Relaxed structures from a DFT study of the reaction N2* → 2 N* on Ir(211) precovered with 11.0 F per nm²

They can include metastable forms and reference structures, such as a clean host or a free molecule. Learned potentials proposed many of the starting structures, and made any amorphous part.

A slab (F12Ir72), relaxed in rev-vdW-DF2 with the first 36 atoms held:
84
Lattice="10.5678 0 0 -2.1136 10.3543 0 0 0 22.5" pbc="T T F"
Ir 9.511 0.863 6
Ir 7.397 2.589 6
Ir 5.284 4.314 6
Ir 3.17 6.04 6
Ir 1.057 7.766 6
Ir -1.057 9.492 6
Ir 3.523 0 6.788
Ir 1.409 1.726 6.788
Ir -0.705 3.451 6.788
Ir 7.75 5.177 6.788
Ir 5.636 6.903 6.788
Ir 3.523 8.629 6.788
Ir 5.988 0.863 7.575
Ir 3.875 2.589 7.575
Ir 1.761 4.314 7.575
Ir -0.352 6.04 7.575
Ir 8.102 7.766 7.575
Ir 5.988 9.492 7.575
Ir 0 0 8.363
Ir 8.454 1.726 8.363
Ir 6.341 3.451 8.363
Ir 4.227 5.177 8.363
Ir 2.114 6.903 8.363
Ir 0 8.629 8.363
Ir 2.466 0.863 9.151
Ir 0.352 2.589 9.151
Ir 8.806 4.314 9.151
Ir 6.693 6.04 9.151
Ir 4.579 7.766 9.151
Ir 2.466 9.492 9.151
Ir 7.045 0 9.938
Ir 4.932 1.726 9.938
Ir 2.818 3.451 9.938
Ir 0.705 5.177 9.938
Ir -1.409 6.903 9.938
Ir 7.045 8.629 9.938
Ir 9.503 0.848 10.684
Ir 7.384 2.579 10.691
Ir 5.257 4.303 10.71
Ir 3.15 6.017 10.745
Ir 1.051 7.744 10.719
Ir -1.06 9.477 10.68
Ir 1.378 1.717 11.47
Ir 9.843 3.427 11.507
Ir 7.738 5.15 11.509
Ir 5.632 6.89 11.505
Ir 3.507 8.62 11.513
Ir 1.404 10.326 11.485
Ir 3.866 2.602 12.308
Ir -0.349 6.007 12.311
Ir 8.114 7.75 12.295
Ir 5.983 9.512 12.27
Ir 5.98 0.876 12.373
Ir 1.759 4.305 12.383
Ir 8.443 1.717 13.021
Ir 6.324 3.446 13.037
Ir -2.096 10.33 13.039
Ir 4.29 5.237 13.072
Ir 2.148 6.972 13.075
Ir -0.011 8.631 13.075
Ir 2.424 0.835 13.737
Ir 0.314 2.531 13.806
Ir 8.784 4.269 13.806
Ir 6.742 6.058 13.795
Ir 4.626 7.828 13.792
Ir 2.441 9.526 13.808
Ir 7.159 8.656 14.534
Ir 7.202 0.013 14.579
Ir 4.856 1.804 14.592
Ir 2.717 3.252 14.63
Ir 0.553 5.067 14.626
Ir -1.41 6.996 14.563
F 3.982 4.874 15.105
F 1.882 6.612 15.115
F -0.093 1.925 15.609
F 8.366 3.803 15.63
F 6.472 5.737 15.676
F 4.35 7.526 15.669
F 2.11 9.271 15.699
F 6.397 1.372 15.927
F 1.589 4.104 16.184
F -0.587 6.184 16.209
F 6.271 9.579 16.167
F 3.84 2.306 16.285
